Relaxed structures: I4/mcm Ta2Ni(211) on I4/mmm Li2CN2(213)

1 cell of Ta2Ni(211) on 1 of Li2CN2(213), with [1-1-1] along [11-1]; the film is strained by +4.8% and +1.1% in the plane and −2.1% along its normal. The learned potential PET-MAD placed the film on the substrate, for up to three pairs of terminations. DFT then relaxed up to 6 Å on each side of the interface, with the rest of the substrate held and the rest of the film rigid, and the same atoms of each slab alone.

The interface (13 C, 26 Li, 26 N, 10 Ni and 20 Ta atoms), relaxed in r2SCAN+rVV10:
95
Lattice="5.0642 0 0 1.3047 8.0232 0 0 0 43.2" pbc="T T F"
N 2.019 3.147 6.71
Li 3.424 4.473 6.856
C 0.932 3.245 7.226
Li 3.363 2.143 7.604
N 4.88 3.351 7.767
N 3.321 6.058 8.056
Li 4.699 7.344 8.418
C 2.254 6.221 8.618
Li 4.784 4.945 8.962
N 1.178 6.385 9.196
N 3.342 1.079 9.339
Li 4.843 2.509 9.614
C 2.299 1.257 9.964
Li 4.838 0.033 10.355
N 1.26 1.434 10.583
N 4.666 4.144 10.855
Li 1.063 5.577 11.066
C 3.607 4.336 11.438
Li 1.083 3.111 11.773
N 2.545 4.527 12.019
N 5.97 7.265 12.238
Li 1.073 0.649 12.483
C 4.91 7.437 12.838
Li 2.377 6.202 13.193
N 3.849 7.609 13.438
N 0.905 2.323 13.657
Li 2.377 3.731 13.902
C 4.91 2.496 14.257
Li 2.377 1.26 14.612
N 3.849 2.668 14.857
N 2.21 5.405 15.076
Li 3.682 6.813 15.322
C 1.15 5.578 15.676
Li 3.682 4.342 16.031
N 5.154 5.75 16.276
N 2.21 0.464 16.495
Li 3.682 1.872 16.741
C 1.15 0.636 17.095
Li 4.987 7.424 17.45
N 5.154 0.809 17.696
N 3.515 3.546 17.914
Li 4.987 4.954 18.16
C 2.455 3.719 18.515
Li 4.987 2.483 18.869
N 1.395 3.891 19.115
N 4.813 6.626 19.35
Li 6.34 7.989 19.581
C 3.763 6.753 19.977
Li 1.213 5.551 20.322
N 2.713 6.885 20.603
N 4.911 1.629 20.726
Li 1.23 3.073 20.946
C 3.835 1.888 21.253
Li 1.337 0.582 21.736
N 2.76 2.134 21.792
N 0.901 4.722 22.162
Li 2.491 6.168 22.639
C 4.959 4.803 22.841
Li 2.399 3.655 23.093
Li 2.976 1.249 23.54
N 3.934 4.912 23.531
N 2.857 7.788 23.686
C 0.954 0.883 24.162
Li 4.593 6.915 24.357
N 4.683 0.844 24.626
Ta 0.934 2.535 25.539
Ta 3.535 4.58 25.672
Ta 2.094 7.309 25.797
Ta 3.537 1.478 26.241
Ni 1.026 5.076 26.2
Ni 2.221 3.29 27.53
Ta 4.649 6.881 27.585
Ta 0.893 0.976 28.019
Ta 4.732 3.735 28.144
Ta 2.216 5.772 28.435
Ni 3.401 1.428 28.697
Ni 5.961 7.66 29.793
Ta 2.073 3.313 30.062
Ta 4.66 5.434 30.311
Ta 2.105 0.073 30.476
Ta 4.692 2.17 30.782
Ni 2.11 5.847 30.996
Ni 3.392 4.027 32.131
Ta 5.86 7.708 32.381
Ta 2.057 1.738 32.693
Ta 0.862 4.494 32.754
Ta 3.401 6.583 33.113
Ni 4.591 2.179 33.339
Ni 0.742 0.398 34.631
Ta 3.298 4.076 34.616
Ta 3.263 0.76 34.965
Ta 5.949 6.079 34.955
Ta 0.87 2.959 35.226
Ni 3.393 6.545 35.633
Ni 4.685 4.676 36.546

The slab of I4/mmm Li2CN2(213) alone (13 C, 26 Li and 26 N atoms), relaxed in r2SCAN+rVV10:
65
Lattice="5.0642 0 0 1.3047 8.0232 0 0 0 32" pbc="T T F"
N 2.019 3.147 7.035
Li 3.424 4.473 7.181
C 0.932 3.245 7.551
Li 3.363 2.143 7.929
N 4.88 3.351 8.092
N 3.321 6.058 8.381
Li 4.699 7.344 8.743
C 2.254 6.221 8.943
Li 4.784 4.945 9.287
N 1.178 6.385 9.521
N 3.342 1.079 9.664
Li 4.843 2.509 9.94
C 2.299 1.257 10.289
Li 4.838 0.033 10.68
N 1.26 1.434 10.908
N 4.666 4.144 11.18
Li 1.063 5.577 11.391
C 3.607 4.336 11.763
Li 1.083 3.111 12.098
N 2.545 4.527 12.344
N 5.97 7.265 12.563
Li 1.073 0.649 12.808
C 4.91 7.437 13.163
Li 2.377 6.202 13.518
N 3.849 7.609 13.763
N 0.905 2.323 13.982
Li 2.377 3.731 14.227
C 4.91 2.496 14.582
Li 2.377 1.26 14.937
N 3.849 2.668 15.182
N 2.21 5.405 15.401
Li 3.682 6.813 15.647
C 1.15 5.578 16.001
Li 3.682 4.342 16.356
N 5.154 5.75 16.602
N 2.21 0.464 16.82
Li 3.682 1.872 17.066
C 1.15 0.636 17.421
Li 4.987 7.424 17.775
N 5.154 0.809 18.021
N 3.515 3.546 18.239
Li 4.987 4.954 18.485
C 2.455 3.719 18.84
Li 4.987 2.483 19.194
N 1.395 3.891 19.44
N 4.83 6.628 19.655
Li 4.985 0.02 19.904
C 3.767 6.819 20.239
Li 1.247 5.578 20.607
N 2.705 7.01 20.824
N 4.811 1.697 21.093
Li 1.232 3.096 21.323
C 3.772 1.873 21.717
Li 1.226 0.622 22.066
N 2.725 2.049 22.342
N 1.133 4.767 22.481
Li 2.581 6.209 22.714
C 5.114 4.936 23.047
Li 2.66 3.805 23.275
N 4.038 5.103 23.597
N 2.487 7.807 23.914
Li 2.699 0.991 24.083
C 1.368 7.905 24.447
Li 3.943 6.683 24.808
N 5.341 7.996 24.962

The strained slab of I4/mcm Ta2Ni(211) alone (10 Ni and 20 Ta atoms), relaxed in r2SCAN+rVV10:
30
Lattice="5.0642 0 0 1.3047 8.0232 0 0 0 24" pbc="T T F"
Ta 0.88 2.364 6.521
Ta 3.568 4.658 6.816
Ta 2.026 7.309 6.849
Ta 3.54 1.302 7.113
Ni 1.005 4.944 7.141
Ni 2.265 3.214 8.368
Ta 4.697 6.87 8.501
Ta 0.883 0.929 8.947
Ta 4.767 3.662 9.072
Ta 2.256 5.744 9.35
Ni 3.398 1.383 9.605
Ni 5.977 7.617 10.73
Ta 2.091 3.271 10.955
Ta 4.686 5.392 11.241
Ta 2.135 0.026 11.402
Ta 4.713 2.119 11.698
Ni 2.13 5.796 11.912
Ni 3.412 3.976 13.047
Ta 5.88 7.656 13.297
Ta 2.077 1.686 13.609
Ta 0.882 4.442 13.67
Ta 3.421 6.532 14.029
Ni 4.611 2.128 14.256
Ni 0.763 0.347 15.547
Ta 3.319 4.025 15.532
Ta 3.284 0.709 15.881
Ta 5.97 6.028 15.871
Ta 0.89 2.908 16.142
Ni 3.414 6.494 16.549
Ni 4.706 4.625 17.463

The interface (13 C, 26 Li, 26 N, 10 Ni and 20 Ta atoms), relaxed in r2SCAN+rVV10:
95
Lattice="5.0642 0 0 1.3047 8.0232 0 0 0 43.2" pbc="T T F"
N 2.019 3.147 7.017
Li 3.424 4.473 7.163
C 0.932 3.245 7.533
Li 3.363 2.143 7.911
N 4.88 3.351 8.074
N 3.321 6.058 8.363
Li 4.699 7.344 8.725
C 2.254 6.221 8.925
Li 4.784 4.945 9.269
N 1.178 6.385 9.503
N 3.342 1.079 9.646
Li 4.843 2.509 9.921
C 2.299 1.257 10.271
Li 4.838 0.033 10.662
N 1.26 1.434 10.89
N 4.666 4.144 11.162
Li 1.063 5.577 11.373
C 3.607 4.336 11.745
Li 1.083 3.111 12.08
N 2.545 4.527 12.326
N 5.97 7.265 12.545
Li 1.073 0.649 12.79
C 4.91 7.437 13.145
Li 2.377 6.202 13.5
N 3.849 7.609 13.745
N 0.905 2.323 13.964
Li 2.377 3.731 14.209
C 4.91 2.496 14.564
Li 2.377 1.26 14.919
N 3.849 2.668 15.164
N 2.21 5.405 15.383
Li 3.682 6.813 15.629
C 1.15 5.578 15.983
Li 3.682 4.342 16.338
N 5.154 5.75 16.584
N 2.21 0.464 16.802
Li 3.682 1.872 17.048
C 1.15 0.636 17.402
Li 4.987 7.424 17.757
N 5.154 0.809 18.003
N 3.515 3.546 18.221
Li 4.987 4.954 18.467
C 2.455 3.719 18.822
Li 4.987 2.483 19.176
N 1.395 3.891 19.422
N 4.804 6.64 19.664
Li 5.019 0.007 19.903
C 3.761 6.811 20.294
Li 1.24 5.558 20.588
N 2.714 6.982 20.917
N 4.849 1.679 21.046
Li 1.257 3.065 21.26
C 3.771 1.855 21.602
Li 1.184 0.63 22.168
N 2.698 2.013 22.177
N 1.075 4.708 22.401
Li 2.447 6.114 22.761
C 5.047 4.776 22.954
Li 2.454 3.626 23.468
N 3.957 4.855 23.506
Li 3.021 1.038 23.82
N 2.596 7.96 24.196
Li 3.933 6.432 24.525
C 0.29 0.189 25.092
N 5.315 7.955 25.119
Ni 4.528 4.027 25.798
Ta 2.099 0.329 26.177
Ta 2.006 3.623 26.611
Ta 5.798 6.319 26.587
Ta 4.577 1.568 26.713
Ni 3.293 5.879 27.014
Ni 2.04 7.7 28.216
Ta 4.652 4.01 28.369
Ta 2.032 1.962 28.707
Ta 4.588 7.264 28.896
Ta 2.026 5.147 29.166
Ni 4.586 1.511 29.319
Ni 3.357 3.285 30.526
Ta 2.166 7.663 30.747
Ta 4.658 5.548 31.065
Ta 0.831 2.841 31.173
Ta 3.317 0.761 31.494
Ni 2.126 5.11 31.693
Ni 5.916 6.919 32.853
Ta 3.462 3.254 33.089
Ta 0.873 1.192 33.409
Ta 3.378 6.464 33.475
Ta 0.862 4.371 33.834
Ni 3.399 0.755 34.042
Ni 2.217 2.536 35.332
Ta 5.944 6.883 35.321
Ta 3.407 4.872 35.628
Ta 4.757 2.168 35.669
Ta 3.315 7.989 35.921
Ni 0.846 4.47 36.278

The strained slab of I4/mcm Ta2Ni(211) alone (10 Ni and 20 Ta atoms), relaxed in r2SCAN+rVV10:
30
Lattice="5.0642 0 0 1.3047 8.0232 0 0 0 24" pbc="T T F"
Ni 4.577 4.097 6.828
Ta 2.087 0.532 7.186
Ta 2.046 3.614 7.419
Ta 5.746 6.319 7.423
Ta 4.519 1.613 7.745
Ni 3.223 5.948 7.75
Ni 2.01 7.732 9.05
Ta 4.605 4.086 9.269
Ta 2.065 2.007 9.616
Ta 4.559 7.273 9.731
Ta 1.999 5.221 10.025
Ni 4.6 1.55 10.263
Ni 3.327 3.342 11.415
Ta 2.14 7.702 11.627
Ta 4.632 5.604 11.947
Ta 0.805 2.897 12.055
Ta 3.291 0.818 12.376
Ni 2.1 5.166 12.576
Ni 5.89 6.976 13.735
Ta 3.436 3.31 13.971
Ta 0.848 1.249 14.291
Ta 3.352 6.52 14.357
Ta 0.836 4.428 14.716
Ni 3.373 0.812 14.925
Ni 2.191 2.592 16.214
Ta 5.918 6.939 16.204
Ta 3.381 4.928 16.511
Ta 4.731 2.224 16.552
Ta 1.984 0.022 16.803
Ni 0.82 4.527 17.161

The interface (13 C, 26 Li, 26 N, 10 Ni and 20 Ta atoms), relaxed in r2SCAN+rVV10:
95
Lattice="5.0642 0 0 1.3047 8.0232 0 0 0 43.2" pbc="T T F"
N 2.019 3.147 6.866
Li 3.424 4.473 7.012
C 0.932 3.245 7.382
Li 3.363 2.143 7.76
N 4.88 3.351 7.923
N 3.321 6.058 8.212
Li 4.699 7.344 8.574
C 2.254 6.221 8.774
Li 4.784 4.945 9.118
N 1.178 6.385 9.352
N 3.342 1.079 9.495
Li 4.843 2.509 9.77
C 2.299 1.257 10.12
Li 4.838 0.033 10.511
N 1.26 1.434 10.739
N 4.666 4.144 11.011
Li 1.063 5.577 11.222
C 3.607 4.336 11.594
Li 1.083 3.111 11.928
N 2.545 4.527 12.175
N 5.97 7.265 12.394
Li 1.073 0.649 12.639
C 4.91 7.437 12.994
Li 2.377 6.202 13.349
N 3.849 7.609 13.594
N 0.905 2.323 13.813
Li 2.377 3.731 14.058
C 4.91 2.496 14.413
Li 2.377 1.26 14.768
N 3.849 2.668 15.013
N 2.21 5.405 15.232
Li 3.682 6.813 15.477
C 1.15 5.578 15.832
Li 3.682 4.342 16.187
N 5.154 5.75 16.433
N 2.21 0.464 16.651
Li 3.682 1.872 16.897
C 1.15 0.636 17.251
Li 4.987 7.424 17.606
N 5.154 0.809 17.852
N 3.515 3.546 18.07
Li 4.987 4.954 18.316
C 2.455 3.719 18.671
Li 4.987 2.483 19.025
N 1.395 3.891 19.271
N 4.836 6.633 19.468
Li 4.961 0.05 19.758
C 3.768 6.825 20.043
Li 1.254 5.592 20.377
N 2.704 7.019 20.62
N 4.798 1.719 20.96
Li 1.246 3.111 21.156
C 3.761 1.919 21.594
Li 1.31 0.673 21.836
N 2.717 2.112 22.215
N 1.078 4.815 22.238
Li 2.572 6.152 22.464
C 5.068 4.912 22.811
Li 2.401 3.775 23.363
N 3.985 5.033 23.384
N 2.536 7.794 23.619
Li 2.575 1.3 24.228
C 1.475 7.999 24.175
Li 4.123 6.792 24.413
N 4.155 0.176 24.733
Ni 3.862 4.491 25.308
Ni 5.314 2.551 26.282
Ta 2.608 6.076 26.846
Ta 3.995 0.337 26.881
Ta 2.732 3.014 27.028
Ta 5.191 4.92 27.33
Ni 1.478 0.66 27.355
Ni 4.037 6.925 28.644
Ta 5.154 2.496 28.887
Ta 2.637 4.628 29.24
Ta 1.463 7.373 29.328
Ta 2.706 1.378 29.622
Ni 5.163 5.071 29.862
Ni 1.378 3.266 31.007
Ta 3.858 6.939 31.226
Ta 5.133 1 31.544
Ta 3.897 3.707 31.652
Ta 1.423 5.765 31.946
Ni 2.615 1.446 32.188
Ni 5.181 7.648 33.321
Ta 1.275 3.276 33.562
Ta 1.344 0.086 33.948
Ta 3.857 5.368 33.868
Ta 3.911 2.13 34.409
Ni 1.315 5.802 34.487
Ni 2.509 4.025 35.756
Ta 5.101 7.655 35.787
Ta 1.426 1.671 36.044
Ta 5.02 4.378 36.093
Ta 2.685 6.583 36.385

The strained slab of I4/mcm Ta2Ni(211) alone (10 Ni and 20 Ta atoms), relaxed in r2SCAN+rVV10:
30
Lattice="5.0642 0 0 1.3047 8.0232 0 0 0 24" pbc="T T F"
Ni 3.934 4.374 6.475
Ni 5.23 2.485 7.445
Ta 2.656 6.088 7.837
Ta 4.038 0.291 8.084
Ta 2.688 2.962 8.111
Ni 1.5 0.635 8.424
Ta 5.274 4.97 8.408
Ni 4.021 6.882 9.726
Ta 5.188 2.498 9.962
Ta 2.662 4.597 10.296
Ta 1.471 7.348 10.39
Ta 2.735 1.359 10.71
Ni 5.181 5.045 10.942
Ni 1.399 3.246 12.088
Ta 3.879 6.918 12.307
Ta 5.154 0.98 12.625
Ta 3.918 3.687 12.733
Ta 1.444 5.745 13.027
Ni 2.635 1.426 13.269
Ni 5.202 7.628 14.402
Ta 1.295 3.256 14.643
Ta 3.877 5.348 14.949
Ta 1.365 0.065 15.029
Ta 3.932 2.11 15.49
Ni 1.336 5.782 15.568
Ni 2.53 4.005 16.837
Ta 5.122 7.635 16.868
Ta 1.447 1.651 17.125
Ta 5.041 4.358 17.174
Ta 2.705 6.563 17.466
